Relaxed crystal structures

AgGaO2 (R-3m), relaxed in HSE06:
{"group": "R-3m", "cell": {"a": 2.997, "c": 18.561}, "sites": [["Ag", "3a", 0, 0, 0], ["Ga", "3b", 0, 0, 0.5], ["O", "6c", 0, 0, 0.1129]]}

Ag8PdGa7O16 (C2/m), relaxed in HSE06:
{"group": "C2/m", "cell": {"a": 10.517, "b": 6, "c": 12.842, "beta": 105.4}, "sites": [["Ag", "4i", 0.25, 0, 0.7495], ["Ag", "4i", 0.2556, 0, 0.252], ["Ag", "8j", 0.0016, 0.2485, 0.2501], ["Pd", "2a", 0, 0, 0], ["Ga", "2b", 0, 0.5, 0], ["Ga", "2c", 0, 0, 0.5], ["Ga", "2d", 0, 0.5, 0.5], ["Ga", "4e", 0.25, 0.25, 0], ["Ga", "4f", 0.25, 0.25, 0.5], ["O", "4i", 0.1927, 0, 0.5801], ["O", "4i", 0.2121, 0, 0.085], ["O", "4i", 0.3072, 0, 0.4205], ["O", "4i", 0.3085, 0, 0.9181], ["O", "8j", 0.0572, 0.2499, 0.4198], ["O", "8j", 0.058, 0.2517, 0.9199]]}

Ag8MnGa7O16 (C2/m), relaxed in HSE06:
{"group": "C2/m", "cell": {"a": 10.484, "b": 5.966, "c": 12.824, "beta": 105.29}, "sites": [["Ag", "4i", 0.2502, 0, 0.7498], ["Ag", "4i", 0.2556, 0, 0.2514], ["Ag", "8j", 0.0017, 0.2478, 0.2494], ["Mn", "2a", 0, 0, 0], ["Ga", "2b", 0, 0.5, 0], ["Ga", "2c", 0, 0, 0.5], ["Ga", "2d", 0, 0.5, 0.5], ["Ga", "4e", 0.25, 0.25, 0], ["Ga", "4f", 0.25, 0.25, 0.5], ["O", "4i", 0.1927, 0, 0.5805], ["O", "4i", 0.209, 0, 0.0844], ["O", "4i", 0.3073, 0, 0.42], ["O", "4i", 0.3095, 0, 0.919], ["O", "8j", 0.0556, 0.2433, 0.9209], ["O", "8j", 0.0571, 0.25, 0.4193]]}

Ag8PdGa7O16 (C2/m), relaxed in r2SCAN:
{"group": "C2/m", "cell": {"a": 10.462, "b": 5.978, "c": 12.886, "beta": 105.27}, "sites": [["Ag", "4i", 0.25, 0, 0.7495], ["Ag", "4i", 0.2558, 0, 0.252], ["Ag", "8j", 0.0016, 0.2488, 0.2504], ["Pd", "2a", 0, 0, 0], ["Ga", "2b", 0, 0.5, 0], ["Ga", "2c", 0, 0, 0.5], ["Ga", "2d", 0, 0.5, 0.5], ["Ga", "4e", 0.25, 0.25, 0], ["Ga", "4f", 0.25, 0.25, 0.5], ["O", "4i", 0.1927, 0, 0.5803], ["O", "4i", 0.2119, 0, 0.0854], ["O", "4i", 0.3072, 0, 0.4203], ["O", "4i", 0.3082, 0, 0.9181], ["O", "8j", 0.0573, 0.2498, 0.4198], ["O", "8j", 0.0584, 0.2538, 0.9191]]}

Ag8MnGa7O16 (C2/m), relaxed in r2SCAN:
{"group": "C2/m", "cell": {"a": 10.422, "b": 5.943, "c": 12.865, "beta": 105.13}, "sites": [["Ag", "4i", 0.2501, 0, 0.7499], ["Ag", "4i", 0.2557, 0, 0.2513], ["Ag", "8j", 0.0017, 0.2481, 0.2495], ["Mn", "2a", 0, 0, 0], ["Ga", "2b", 0, 0.5, 0], ["Ga", "2c", 0, 0, 0.5], ["Ga", "2d", 0, 0.5, 0.5], ["Ga", "4e", 0.25, 0.25, 0], ["Ga", "4f", 0.25, 0.25, 0.5], ["O", "4i", 0.1926, 0, 0.5807], ["O", "4i", 0.2074, 0, 0.0843], ["O", "4i", 0.3073, 0, 0.4198], ["O", "4i", 0.3092, 0, 0.919], ["O", "8j", 0.0558, 0.2443, 0.9205], ["O", "8j", 0.0573, 0.2499, 0.4192]]}

Ag8Ga7TiO16 (R-3m), relaxed in HSE06:
{"group": "R-3m", "cell": {"a": 6.029, "c": 37.117}, "sites": [["Ag", "6c", 0, 0, 0.2502], ["Ag", "18h", 0.166, 0.834, 0.0832], ["Ga", "3a", 0, 0, 0], ["Ga", "9d", 0.5, 0, 0.5], ["Ga", "9e", 0.5, 0, 0], ["Ti", "3b", 0, 0, 0.5], ["O", "6c", 0, 0, 0.1937], ["O", "6c", 0, 0, 0.3066], ["O", "18h", 0.1628, 0.8372, 0.1396], ["O", "18h", 0.1666, 0.8334, 0.64]]}

Ag8Ga7MoO16 (R-3m), relaxed in HSE06:
{"group": "R-3m", "cell": {"a": 6.06, "c": 37.12}, "sites": [["Ag", "6c", 0, 0, 0.2503], ["Ag", "18h", 0.1656, 0.8344, 0.0831], ["Ga", "3a", 0, 0, 0], ["Ga", "9d", 0.5, 0, 0.5], ["Ga", "9e", 0.5, 0, 0], ["Mo", "3b", 0, 0, 0.5], ["O", "6c", 0, 0, 0.194], ["O", "6c", 0, 0, 0.3067], ["O", "18h", 0.1593, 0.8407, 0.1395], ["O", "18h", 0.1665, 0.8335, 0.6401]]}

Ag8Ga7SbO16 (R-3m), relaxed in HSE06:
{"group": "R-3m", "cell": {"a": 6.047, "c": 38.275}, "sites": [["Ag", "6c", 0, 0, 0.2505], ["Ag", "18h", 0.1652, 0.8348, 0.0812], ["Ga", "3a", 0, 0, 0], ["Ga", "9d", 0.5, 0, 0.5], ["Ga", "9e", 0.5, 0, 0], ["Sb", "3b", 0, 0, 0.5], ["O", "6c", 0, 0, 0.1919], ["O", "6c", 0, 0, 0.3067], ["O", "18h", 0.1662, 0.8338, 0.1394], ["O", "18h", 0.1663, 0.8337, 0.6409]]}

Ag8Ga7CrO16 (R-3m), relaxed in HSE06:
{"group": "R-3m", "cell": {"a": 5.998, "c": 37.087}, "sites": [["Ag", "6c", 0, 0, 0.25], ["Ag", "18h", 0.1665, 0.8335, 0.5832], ["Ga", "3a", 0, 0, 0], ["Ga", "9d", 0.5, 0, 0.5], ["Ga", "9e", 0.5, 0, 0], ["Cr", "3b", 0, 0, 0.5], ["O", "6c", 0, 0, 0.1936], ["O", "6c", 0, 0, 0.3065], ["O", "18h", 0.1666, 0.8334, 0.0269], ["O", "18h", 0.1666, 0.8334, 0.1399]]}

Ag8Ga7RhO16 (R-3m), relaxed in HSE06:
{"group": "R-3m", "cell": {"a": 6.016, "c": 37.104}, "sites": [["Ag", "6c", 0, 0, 0.2501], ["Ag", "18h", 0.1665, 0.8335, 0.5834], ["Ga", "3a", 0, 0, 0], ["Ga", "9d", 0.5, 0, 0.5], ["Ga", "9e", 0.5, 0, 0], ["Rh", "3b", 0, 0, 0.5], ["O", "6c", 0, 0, 0.1938], ["O", "6c", 0, 0, 0.3066], ["O", "18h", 0.1638, 0.8362, 0.1398], ["O", "18h", 0.1667, 0.8333, 0.0268]]}

Ag8InGa7O16 (R-3m), relaxed in HSE06:
{"group": "R-3m", "cell": {"a": 6.071, "c": 37.193}, "sites": [["Ag", "6c", 0, 0, 0.2497], ["Ag", "18h", 0.165, 0.835, 0.5827], ["In", "3a", 0, 0, 0], ["Ga", "3b", 0, 0, 0.5], ["Ga", "9d", 0.5, 0, 0.5], ["Ga", "9e", 0.5, 0, 0], ["O", "6c", 0, 0, 0.1933], ["O", "6c", 0, 0, 0.306], ["O", "18h", 0.1567, 0.8433, 0.6389], ["O", "18h", 0.1665, 0.8335, 0.1402]]}

Ag8Ga7AlO16 (R-3m), relaxed in HSE06:
{"group": "R-3m", "cell": {"a": 5.968, "c": 37.061}, "sites": [["Ag", "6c", 0, 0, 0.2499], ["Ag", "18h", 0.1661, 0.8339, 0.583], ["Ga", "3a", 0, 0, 0], ["Ga", "9d", 0.5, 0, 0.5], ["Ga", "9e", 0.5, 0, 0], ["Al", "3b", 0, 0, 0.5], ["O", "6c", 0, 0, 0.1933], ["O", "6c", 0, 0, 0.3064], ["O", "18h", 0.162, 0.838, 0.5265], ["O", "18h", 0.1666, 0.8334, 0.0271]]}

Ag8Ga7SbO16 (R-3m), no spin, relaxed in HSE06:
{"group": "R-3m", "cell": {"a": 6.048, "c": 38.287}, "sites": [["Ag", "6c", 0, 0, 0.2505], ["Ag", "18h", 0.1652, 0.8348, 0.0812], ["Ga", "3a", 0, 0, 0], ["Ga", "9d", 0.5, 0, 0.5], ["Ga", "9e", 0.5, 0, 0], ["Sb", "3b", 0, 0, 0.5], ["O", "6c", 0, 0, 0.1918], ["O", "6c", 0, 0, 0.3067], ["O", "18h", 0.1663, 0.8337, 0.1395], ["O", "18h", 0.1663, 0.8337, 0.6409]]}
